Relaxed surfaces of MoTaS3 (P21/m)

Miller indices refer to the conventional cell with roughly a = 6.2 Å, b = 3.2 Å, c = 8.8 Å, beta = 103.0°. A slab's termination, or an adsorbate's site, needn't be the most stable one. Unless it was free, the lattice is the bulk crystal's, which may come from another functional.

A (10-1) slab (4 Mo, 12 S and 4 Ta atoms), relaxed in RPBE:
20
Lattice="3.2762 0 0 0 9.6705 0 0 0 24.119" pbc="T T F"
S 2.457 3.764 7.529
S 0.819 6.985 7.512
S 2.457 0.286 8.094
Mo 0.819 2.022 8.37
Ta 0.819 5.057 9.018
Ta 2.457 7.568 9.27
Mo 2.457 0.969 10.411
S 0.819 2.734 10.568
S 2.457 5.642 10.738
S 0.819 8.71 10.963
S 2.457 0.961 13.156
S 0.819 4.028 13.381
S 2.457 6.937 13.55
Mo 0.819 8.702 13.708
Ta 0.819 2.103 14.849
Ta 2.457 4.614 15.101
Mo 2.457 7.649 15.749
S 0.819 9.384 16.025
S 2.457 2.686 16.607
S 0.819 5.907 16.59

A (10-1) slab with H added as an adsorbate (1 H, 8 Mo, 24 S and 8 Ta atoms), relaxed in RPBE with the first 20 atoms held:
41
Lattice="6.5524 0 0 0 9.6705 0 0 0 24.119" pbc="T T F"
S 2.457 3.764 6.279
S 5.733 3.764 6.279
S 0.819 6.985 6.262
S 4.095 6.985 6.262
S 2.457 0.286 6.844
S 5.733 0.286 6.844
Mo 0.819 2.022 7.12
Mo 4.095 2.022 7.12
Ta 0.819 5.057 7.768
Ta 4.095 5.057 7.768
Ta 2.457 7.568 8.02
Ta 5.733 7.568 8.02
Mo 2.457 0.969 9.161
Mo 5.733 0.969 9.161
S 0.819 2.734 9.318
S 4.095 2.734 9.318
S 2.457 5.642 9.488
S 5.733 5.642 9.488
S 0.819 8.71 9.713
S 4.095 8.71 9.713
S 5.746 0.906 11.943
S 2.454 0.973 11.9
S 4.109 4.037 12.13
S 0.858 3.991 12.152
S 2.47 6.863 12.335
S 5.74 7.063 12.309
Mo 0.989 8.704 12.516
Mo 3.931 8.727 12.463
Ta 0.772 2.086 13.647
Ta 4.177 2.133 13.626
Ta 5.755 4.616 13.827
Ta 2.487 4.681 13.859
Mo 5.622 7.664 14.528
Mo 2.618 7.684 14.635
S 4.13 9.487 14.747
S 0.835 9.33 14.824
S 2.476 2.726 15.335
S 0.803 5.978 15.327
S 5.757 2.768 15.41
S 4.174 5.882 15.402
H 2.644 7.895 16.353

A (10-1) slab with N added as an adsorbate (8 Mo, 1 N, 24 S and 8 Ta atoms), relaxed in RPBE with the first 20 atoms held:
41
Lattice="6.5524 0 0 0 9.6705 0 0 0 24.119" pbc="T T F"
S 2.457 3.764 6.279
S 5.733 3.764 6.279
S 0.819 6.985 6.262
S 4.095 6.985 6.262
S 2.457 0.286 6.844
S 5.733 0.286 6.844
Mo 0.819 2.022 7.12
Mo 4.095 2.022 7.12
Ta 0.819 5.057 7.768
Ta 4.095 5.057 7.768
Ta 2.457 7.568 8.02
Ta 5.733 7.568 8.02
Mo 2.457 0.969 9.161
Mo 5.733 0.969 9.161
S 0.819 2.734 9.318
S 4.095 2.734 9.318
S 2.457 5.642 9.488
S 5.733 5.642 9.488
S 0.819 8.71 9.713
S 4.095 8.71 9.713
S 2.457 0.849 11.923
S 5.733 1.017 11.969
S 0.837 3.956 12.158
S 4.078 3.956 12.158
S 5.733 6.836 12.271
S 2.457 7.045 12.252
Mo 0.671 8.703 12.465
Mo 4.243 8.703 12.465
Ta 0.888 2.093 13.726
Ta 4.026 2.093 13.726
Ta 5.733 4.685 13.824
Ta 2.457 4.662 13.858
Mo 5.733 7.511 14.49
Mo 2.457 7.64 14.475
S 0.73 9.256 14.82
S 4.184 9.256 14.82
N 2.457 1.514 14.914
S 5.733 2.733 15.349
S 0.853 5.892 15.371
S 4.061 5.892 15.371
S 2.457 3.076 15.655

A (10-1) slab with N added as an adsorbate (8 Mo, 1 N, 24 S and 8 Ta atoms), relaxed in RPBE with the first 20 atoms held:
41
Lattice="6.5524 0 0 0 9.6705 0 0 0 24.119" pbc="T T F"
S 2.457 3.764 6.279
S 5.733 3.764 6.279
S 0.819 6.985 6.262
S 4.095 6.985 6.262
S 2.457 0.286 6.844
S 5.733 0.286 6.844
Mo 0.819 2.022 7.12
Mo 4.095 2.022 7.12
Ta 0.819 5.057 7.768
Ta 4.095 5.057 7.768
Ta 2.457 7.568 8.02
Ta 5.733 7.568 8.02
Mo 2.457 0.969 9.161
Mo 5.733 0.969 9.161
S 0.819 2.734 9.318
S 4.095 2.734 9.318
S 2.457 5.642 9.488
S 5.733 5.642 9.488
S 0.819 8.71 9.713
S 4.095 8.71 9.713
S 5.733 1.029 11.841
S 2.457 0.851 11.926
S 0.842 4.009 12.151
S 4.072 4.009 12.151
S 5.733 6.861 12.391
Mo 0.601 8.737 12.448
Mo 4.313 8.737 12.448
S 2.457 7.115 12.583
Ta 0.73 2.072 13.613
Ta 4.184 2.072 13.613
Ta 5.733 4.628 13.839
Ta 2.457 4.715 13.856
Mo 5.733 7.633 14.61
S 0.793 9.408 14.744
S 4.122 9.408 14.744
S 2.457 2.739 15.298
S 5.733 2.744 15.388
S 0.763 5.822 15.421
S 4.151 5.822 15.421
Mo 2.457 7.732 15.446
N 2.457 7.957 17.085

A (10-1) slab (8 Mo, 24 S and 8 Ta atoms), relaxed in RPBE with the first 20 atoms held:
40
Lattice="6.5524 0 0 0 9.6705 0 0 0 24.119" pbc="T T F"
S 2.457 3.764 6.279
S 5.733 3.764 6.279
S 0.819 6.985 6.262
S 4.095 6.985 6.262
S 2.457 0.286 6.844
S 5.733 0.286 6.844
Mo 0.819 2.022 7.12
Mo 4.095 2.022 7.12
Ta 0.819 5.057 7.768
Ta 4.095 5.057 7.768
Ta 2.457 7.568 8.02
Ta 5.733 7.568 8.02
Mo 2.457 0.969 9.161
Mo 5.733 0.969 9.161
S 0.819 2.734 9.318
S 4.095 2.734 9.318
S 2.457 5.642 9.488
S 5.733 5.642 9.488
S 0.819 8.71 9.713
S 4.095 8.71 9.713
S 2.457 0.896 11.937
S 5.733 0.974 11.892
S 0.822 4.007 12.141
S 4.092 4.007 12.141
S 5.733 6.855 12.337
S 2.457 7.052 12.273
Mo 0.67 8.713 12.464
Mo 4.244 8.713 12.464
Ta 0.867 2.102 13.635
Ta 4.047 2.102 13.635
Ta 2.457 4.577 13.869
Ta 5.733 4.629 13.853
Mo 5.733 7.622 14.539
Mo 2.457 7.654 14.491
S 0.812 9.376 14.785
S 4.102 9.376 14.785
S 0.842 5.903 15.349
S 4.072 5.903 15.349
S 2.457 2.695 15.422
S 5.733 2.68 15.354

A (10-1) slab with N added as an adsorbate (8 Mo, 1 N, 24 S and 8 Ta atoms), relaxed in RPBE with the first 20 atoms held:
41
Lattice="6.5524 0 0 0 9.6705 0 0 0 24.119" pbc="T T F"
S 2.457 3.764 6.279
S 5.733 3.764 6.279
S 0.819 6.985 6.262
S 4.095 6.985 6.262
S 2.457 0.286 6.844
S 5.733 0.286 6.844
Mo 0.819 2.022 7.12
Mo 4.095 2.022 7.12
Ta 0.819 5.057 7.768
Ta 4.095 5.057 7.768
Ta 2.457 7.568 8.02
Ta 5.733 7.568 8.02
Mo 2.457 0.969 9.161
Mo 5.733 0.969 9.161
S 0.819 2.734 9.318
S 4.095 2.734 9.318
S 2.457 5.642 9.488
S 5.733 5.642 9.488
S 0.819 8.71 9.713
S 4.095 8.71 9.713
S 2.452 0.99 11.853
S 5.751 0.895 11.977
S 4.109 4.031 12.092
S 0.805 3.968 12.264
S 2.469 6.899 12.347
S 5.754 7.097 12.298
Mo 3.955 8.759 12.439
Mo 0.986 8.738 12.519
Ta 3.972 2.149 13.626
Ta 1.01 2.007 13.709
Ta 2.538 4.637 13.851
Ta 5.63 4.667 13.865
Mo 5.537 7.668 14.545
Mo 2.721 7.599 14.582
S 4.076 9.525 14.721
N 4.142 5.956 14.872
S 0.872 9.264 14.895
S 5.743 2.751 15.3
S 0.812 5.981 15.318
S 2.473 2.839 15.478
S 4.175 6.73 16.45

A (10-1) slab (8 Mo, 24 S and 8 Ta atoms), relaxed in RPBE with the first 20 atoms held:
40
Lattice="6.5524 0 0 0 9.6705 0 0 0 24.119" pbc="T T F"
S 2.457 3.764 6.279
S 5.733 3.764 6.279
S 0.819 6.985 6.262
S 4.095 6.985 6.262
S 2.457 0.286 6.844
S 5.733 0.286 6.844
Mo 0.819 2.022 7.12
Mo 4.095 2.022 7.12
Ta 0.819 5.057 7.768
Ta 4.095 5.057 7.768
Ta 2.457 7.568 8.02
Ta 5.733 7.568 8.02
Mo 2.457 0.969 9.161
Mo 5.733 0.969 9.161
S 0.819 2.734 9.318
S 4.095 2.734 9.318
S 2.457 5.642 9.488
S 5.733 5.642 9.488
S 0.819 8.71 9.713
S 4.095 8.71 9.713
S 2.457 0.976 11.899
S 5.751 0.879 11.951
S 0.85 3.974 12.14
S 4.135 4.014 12.116
S 5.747 7.054 12.286
S 2.484 6.858 12.35
Mo 3.953 8.733 12.443
Mo 0.985 8.704 12.507
Ta 4.135 2.12 13.635
Ta 0.832 2.09 13.661
Ta 2.503 4.607 13.832
Ta 5.76 4.582 13.843
Mo 5.604 7.635 14.508
Mo 2.665 7.607 14.556
S 0.862 9.263 14.836
S 4.118 9.464 14.751
S 0.842 5.992 15.293
S 2.481 2.704 15.386
S 5.761 2.707 15.408
S 4.156 5.843 15.41
